Relaxed point defects in FeCo2B (Pnma)

Each is one defect in a periodic cell, named by the atoms that it adds and removes. Nearby atoms may have rearranged, and its site needn't be the most stable one. Unless it was free, the lattice is the bulk crystal's, which may come from another functional.

Mg in place of one Fe atom (B24Co48Fe23Mg, net moment 130.1 μB), relaxed in r2SCAN:
96
Lattice="-5.2559 -6.5226 -4.4399 -5.2559 6.5226 -4.4399 0 0 -13.3196" pbc="T T T"
Fe -7.992 -1.612 -19.446
Co -9.579 0.338 -19.281
Co -6.986 -3.574 -18.489
Co -6.938 0.341 -18.445
Co -6.937 2.924 -18.445
B -8.466 1.632 -18.133
B -7.301 -1.634 -17.425
Mg -5.196 -4.89 -17.225
Fe -5.147 1.632 -17.203
Co -8.82 -0.34 -17.068
Co -6.261 -2.889 -16.179
Co -6.187 -0.343 -16.231
Co -6.187 3.607 -16.231
Fe -7.77 1.632 -16.098
B -4.677 -1.674 -15.912
B -4.677 4.938 -15.912
B -5.836 1.632 -15.18
B -5.858 -4.891 -15.061
Fe -7.992 -1.626 -14.982
Fe -2.737 -1.646 -15.006
Co -9.568 0.348 -14.851
Co -4.314 0.341 -14.852
Co -4.314 2.923 -14.852
Co -4.324 -3.596 -14.841
Co -6.964 -3.593 -13.972
Co -6.939 0.344 -14.014
Co -1.73 0.316 -14.049
Co -6.94 2.92 -14.014
Fe -5.36 -1.623 -13.869
Fe -5.36 4.887 -13.869
B -8.463 1.632 -13.678
B -3.202 1.632 -13.656
B -7.295 -1.634 -12.955
B -2.045 -1.624 -12.984
Fe -5.145 -4.89 -12.771
Fe -5.144 1.632 -12.78
Co -3.564 -2.918 -12.628
Co -8.816 -0.341 -12.637
Co -3.572 -0.342 -12.625
Co -3.572 3.606 -12.625
Co -6.192 -2.921 -11.779
Co -6.185 -0.341 -11.798
Co -6.185 3.606 -11.798
Co -1.005 -0.369 -11.739
Fe -7.759 1.632 -11.657
Fe -2.517 1.632 -11.615
B -4.666 -1.632 -11.452
B -4.666 4.896 -11.452
B -5.823 1.632 -10.757
B -5.841 -4.89 -10.745
Fe -7.978 -1.636 -10.555
Fe -2.736 -1.633 -10.543
Co -4.312 -3.606 -10.411
Co -4.312 0.336 -10.402
Co -9.544 0.351 -10.439
Co -4.312 2.928 -10.402
Co -6.945 -3.605 -9.566
Co -6.906 0.335 -9.581
Co -6.906 2.929 -9.581
Co -1.708 0.334 -9.532
Fe -5.35 -1.637 -9.425
Fe -5.35 4.901 -9.425
B -8.408 1.632 -9.282
B -3.223 1.632 -9.227
B -7.281 -1.639 -8.529
B -2.039 -1.624 -8.516
Fe -5.145 -4.89 -8.34
Fe -5.148 1.632 -8.321
Co -3.56 -2.917 -8.197
Co -8.771 -0.35 -8.207
Co -3.576 -0.342 -8.173
Co -3.576 3.607 -8.173
Co -6.184 -2.918 -7.356
Co -6.187 -0.345 -7.346
Co -0.936 -0.338 -7.339
Co -6.187 3.609 -7.346
Fe -7.772 1.632 -7.224
Fe -2.527 1.632 -7.198
B -4.666 -1.637 -7.005
B -4.667 4.901 -7.005
B -5.849 -4.89 -6.328
B -5.844 1.632 -6.294
Fe -2.722 -1.622 -6.115
Co -4.287 -3.609 -5.999
Co -4.321 0.34 -5.957
Co -4.321 2.924 -5.957
Co -1.689 0.346 -5.126
Fe -5.353 -1.662 -4.979
Fe -5.353 4.926 -4.979
B -3.214 1.632 -4.792
B -2.025 -1.62 -4.089
Co -3.515 -2.908 -3.767
Co -3.57 -0.349 -3.749
Co -3.57 3.613 -3.749
Co -0.928 -0.34 -2.916
Fe -2.526 1.632 -2.771

Mg in place of one Co atom (B24Co47Fe24Mg, net moment 131.1 μB), relaxed in r2SCAN:
96
Lattice="-5.2559 -6.5226 -4.4399 -5.2559 6.5226 -4.4399 0 0 -13.3196" pbc="T T T"
Fe -7.967 -1.717 -19.449
Mg -9.49 0.328 -19.326
Co -6.935 2.942 -18.468
Co -6.934 -3.616 -18.437
Co -6.922 0.366 -18.431
B -8.426 1.73 -17.974
B -7.298 -1.602 -17.416
Fe -5.149 -4.893 -17.216
Fe -5.152 1.622 -17.219
Co -8.809 -0.342 -17.031
Co -6.202 -2.909 -16.232
Co -6.195 -0.342 -16.213
Co -6.22 3.584 -16.227
Fe -7.78 1.615 -16.014
B -4.677 -1.631 -15.895
B -4.673 4.811 -15.948
B -5.93 -4.791 -15.235
B -5.834 1.61 -15.183
Fe -7.992 -1.62 -14.992
Fe -2.731 -1.628 -15.002
Co -4.318 2.899 -14.86
Co -4.318 -3.631 -14.835
Co -9.589 0.345 -14.834
Co -4.309 0.327 -14.846
Co -6.959 -3.577 -13.994
Co -6.937 0.333 -13.993
Co -1.683 0.337 -14.011
Co -6.951 2.909 -14.003
Fe -5.353 -1.637 -13.856
Fe -5.386 4.827 -13.883
B -8.471 1.623 -13.668
B -3.211 1.62 -13.682
B -7.299 -1.621 -12.958
B -2.04 -1.622 -12.971
Fe -5.147 -4.846 -12.755
Fe -5.147 1.635 -12.773
Co -3.551 -2.909 -12.609
Co -8.82 -0.337 -12.624
Co -3.569 -0.337 -12.625
Co -3.565 3.615 -12.639
Co -6.195 -2.905 -11.777
Co -0.947 -0.366 -11.787
Co -6.189 -0.336 -11.784
Co -6.199 3.606 -11.792
Fe -2.556 1.629 -11.653
Fe -7.781 1.633 -11.639
B -4.675 4.894 -11.461
B -4.661 -1.621 -11.447
B -5.844 -4.894 -10.746
B -5.839 1.64 -10.748
Fe -7.979 -1.616 -10.548
Fe -2.731 -1.615 -10.539
Co -4.321 -3.598 -10.398
Co -9.581 0.344 -10.415
Co -4.318 0.351 -10.407
Co -4.322 2.931 -10.411
Co -6.932 -3.604 -9.575
Co -6.923 0.352 -9.566
Co -1.715 0.375 -9.565
Co -6.942 2.926 -9.568
Fe -5.353 -1.621 -9.419
Fe -5.359 4.898 -9.429
B -8.471 1.616 -9.256
B -3.227 1.648 -9.227
B -7.284 -1.651 -8.523
B -2.046 -1.621 -8.521
Fe -5.15 -4.899 -8.334
Fe -5.147 1.634 -8.32
Co -3.565 -2.918 -8.186
Co -8.805 -0.39 -8.241
Co -3.575 -0.341 -8.188
Co -3.573 3.615 -8.182
Co -6.18 -2.931 -7.351
Co -0.927 -0.329 -7.376
Co -6.178 3.624 -7.354
Co -6.214 -0.345 -7.332
Fe -7.694 1.679 -7.306
Fe -2.521 1.636 -7.21
B -4.67 -1.629 -7.011
B -4.658 4.909 -6.997
B -5.836 -4.891 -6.305
B -5.835 1.627 -6.283
Fe -2.727 -1.626 -6.121
Co -4.312 -3.598 -5.963
Co -4.309 0.343 -5.972
Co -4.309 2.921 -5.975
Co -1.687 0.338 -5.137
Fe -5.361 -1.623 -4.987
Fe -5.354 4.892 -4.976
B -3.205 1.628 -4.798
B -2.045 -1.628 -4.093
Co -3.572 -0.344 -3.755
Co -3.548 3.569 -3.763
Co -3.575 -2.918 -3.747
Co -0.937 -0.342 -2.915
Fe -2.518 1.616 -2.763

Mg in place of one B atom (B23Co48Fe24Mg, net moment 133.5 μB), relaxed in r2SCAN:
96
Lattice="-5.2559 -6.5226 -4.4399 -5.2559 6.5226 -4.4399 0 0 -13.3196" pbc="T T T"
Fe -8.017 -1.575 -19.427
Co -9.723 0.283 -19.379
Co -6.966 -3.605 -18.469
Co -6.627 0.118 -18.44
Co -6.621 3.147 -18.438
Mg -8.241 1.636 -18.222
B -7.297 -1.627 -17.42
Fe -5.169 -4.891 -17.209
Fe -5.144 1.631 -17.183
Co -8.831 -0.399 -17.046
Co -6.273 -2.913 -16.253
Co -6.214 -0.349 -16.176
Co -6.213 3.613 -16.175
B -4.695 -1.627 -15.916
Fe -7.824 1.63 -15.865
B -4.694 4.891 -15.916
B -5.895 -4.892 -15.176
B -5.833 1.631 -15.164
Fe -2.761 -1.688 -14.985
Fe -8 -1.618 -14.979
Co -4.471 -3.541 -14.941
Co -9.602 0.341 -14.837
Co -4.312 0.342 -14.85
Co -4.312 2.921 -14.849
Co -6.975 -3.593 -14.008
Co -6.942 0.341 -13.965
Co -1.71 0.346 -14.029
Co -6.942 2.923 -13.965
Fe -5.365 -1.625 -13.859
Fe -5.365 4.889 -13.86
B -3.225 1.631 -13.673
B -8.486 1.632 -13.648
B -7.3 -1.624 -12.959
B -2.04 -1.631 -12.979
Fe -5.202 -4.89 -12.798
Fe -5.152 1.632 -12.766
Co -3.577 -2.858 -12.605
Co -8.83 -0.337 -12.628
Co -3.575 -0.327 -12.631
Co -3.575 3.592 -12.631
Co -6.205 -2.914 -11.787
Co -6.192 -0.34 -11.777
Co -1.015 -0.345 -11.813
Co -6.191 3.605 -11.778
Fe -7.768 1.633 -11.647
Fe -2.548 1.632 -11.648
B -4.676 -1.624 -11.449
B -4.676 4.89 -11.449
B -5.858 -4.891 -10.751
B -5.835 1.632 -10.742
Fe -7.98 -1.619 -10.553
Fe -2.744 -1.64 -10.539
Co -4.346 -3.6 -10.397
Co -4.319 0.341 -10.404
Co -9.561 0.366 -10.434
Co -4.319 2.923 -10.405
Co -6.95 -3.598 -9.568
Co -6.935 0.347 -9.579
Co -1.719 0.334 -9.568
Co -6.935 2.918 -9.579
Fe -5.363 -1.625 -9.425
Fe -5.362 4.889 -9.424
B -8.475 1.632 -9.249
B -3.225 1.632 -9.23
B -7.294 -1.632 -8.524
B -2.045 -1.634 -8.52
Fe -5.168 -4.891 -8.331
Fe -5.134 1.632 -8.313
Co -3.574 -2.922 -8.188
Co -3.57 -0.352 -8.188
Co -8.8 -0.319 -8.19
Co -3.57 3.617 -8.189
Co -6.159 -0.35 -7.386
Co -6.158 3.614 -7.386
Co -6.2 -2.918 -7.347
Co -0.949 -0.344 -7.348
Fe -7.685 1.634 -7.337
Fe -2.525 1.632 -7.213
B -4.662 -1.64 -6.999
B -4.662 4.905 -6.999
B -5.85 -4.89 -6.316
B -5.845 1.632 -6.256
Fe -2.724 -1.639 -6.114
Co -4.306 -3.623 -5.993
Co -4.272 0.335 -5.983
Co -4.271 2.93 -5.984
Co -1.694 0.339 -5.128
Fe -5.302 -1.738 -4.954
Fe -5.301 5.004 -4.953
B -3.214 1.632 -4.794
B -2.037 -1.627 -4.085
Co -3.544 -2.939 -3.751
Co -3.572 -0.349 -3.754
Co -3.572 3.612 -3.754
Co -0.944 -0.341 -2.906
Fe -2.531 1.632 -2.776
